Relaxed structures: Si0.75Ge0.125Sn0.125/Si on Si(001)

Each layer is strained to the substrate's lattice, and an alloy is one quasirandom cell.

A superlattice of the two layers (Ge6Si85Sn5), relaxed in r2SCAN:
96
Lattice="7.682 0 0 0 7.682 0 0 0 33.4349" pbc="T T T"
Si 7.681 3.851 0.722
Si 3.85 3.844 0.767
Si 0.001 7.665 0.793
Sn 3.846 7.673 0.777
Si 1.892 3.852 2.104
Si 5.8 3.865 2.122
Si 1.811 7.665 2.265
Si 5.878 7.651 2.271
Si 1.874 1.966 3.507
Ge 5.827 1.959 3.582
Si 1.908 5.709 3.561
Si 5.792 5.715 3.584
Si 3.788 2.035 4.819
Si 3.84 5.632 4.895
Si 0.078 1.939 5.012
Ge 0.022 5.732 5.042
Sn 3.788 0.036 6.337
Si 3.807 3.785 6.345
Si 0.079 0.039 6.416
Si 0.037 3.79 6.419
Si 5.758 3.719 7.663
Ge 5.869 0.135 7.81
Si 1.922 3.806 7.811
Si 1.842 0.02 7.96
Si 1.96 5.71 9.188
Sn 5.695 5.699 9.197
Si 1.887 1.963 9.306
Ge 5.805 2.011 9.319
Si 3.814 2.036 10.633
Si 3.699 5.63 10.699
Si 0.035 1.971 10.796
Sn 0.104 5.748 10.889
Sn 3.808 0.013 12.147
Si 3.794 3.812 12.156
Si 0.024 0.155 12.294
Si 0.022 3.713 12.342
Si 5.713 3.839 13.57
Si 5.838 0.012 13.663
Si 1.839 0.058 13.739
Si 1.951 3.793 13.654
Ge 5.736 1.947 15.047
Si 1.924 5.749 14.987
Si 5.752 5.746 14.964
Si 1.932 1.945 15.105
Si 0.005 1.95 16.44
Ge 7.674 5.731 16.394
Si 3.842 5.768 16.357
Si 3.824 1.922 16.467
Si 7.676 0.014 17.774
Si 7.676 3.827 17.828
Si 3.839 3.868 17.775
Si 3.84 7.661 17.777
Si 1.916 7.674 19.14
Si 5.76 7.677 19.144
Si 5.747 3.849 19.16
Si 1.928 3.852 19.157
Si 1.927 1.919 20.504
Si 5.751 1.919 20.509
Si 1.915 5.766 20.52
Si 5.761 5.766 20.519
Si 3.838 1.918 21.878
Si 7.681 1.921 21.865
Si 3.839 5.765 21.877
Si 7.679 5.763 21.883
Si 3.84 0 23.238
Si 7.681 0.005 23.239
Si 3.84 3.841 23.238
Si 7.681 3.838 23.239
Si 1.923 0.001 24.599
Si 5.757 0.001 24.599
Si 1.92 3.84 24.604
Si 5.76 3.84 24.604
Si 1.925 1.916 25.964
Si 5.757 1.916 25.965
Si 1.924 5.765 25.964
Si 5.758 5.765 25.964
Si 0.001 1.907 27.317
Si 3.841 1.921 27.336
Si 0.001 5.773 27.319
Si 3.841 5.76 27.337
Si 0.002 3.838 28.648
Si 0.002 0 28.704
Si 3.841 0.001 28.701
Si 3.842 3.838 28.706
Si 1.889 3.836 30.035
Si 5.796 3.837 30.033
Si 1.925 0.002 30.073
Si 5.759 0.001 30.069
Si 1.901 1.936 31.426
Si 5.787 1.935 31.42
Si 1.904 5.742 31.411
Si 5.783 5.743 31.408
Si 3.847 2.034 32.731
Si 3.845 5.643 32.719
Si -0.001 1.906 32.834
Si 0.001 5.771 32.808
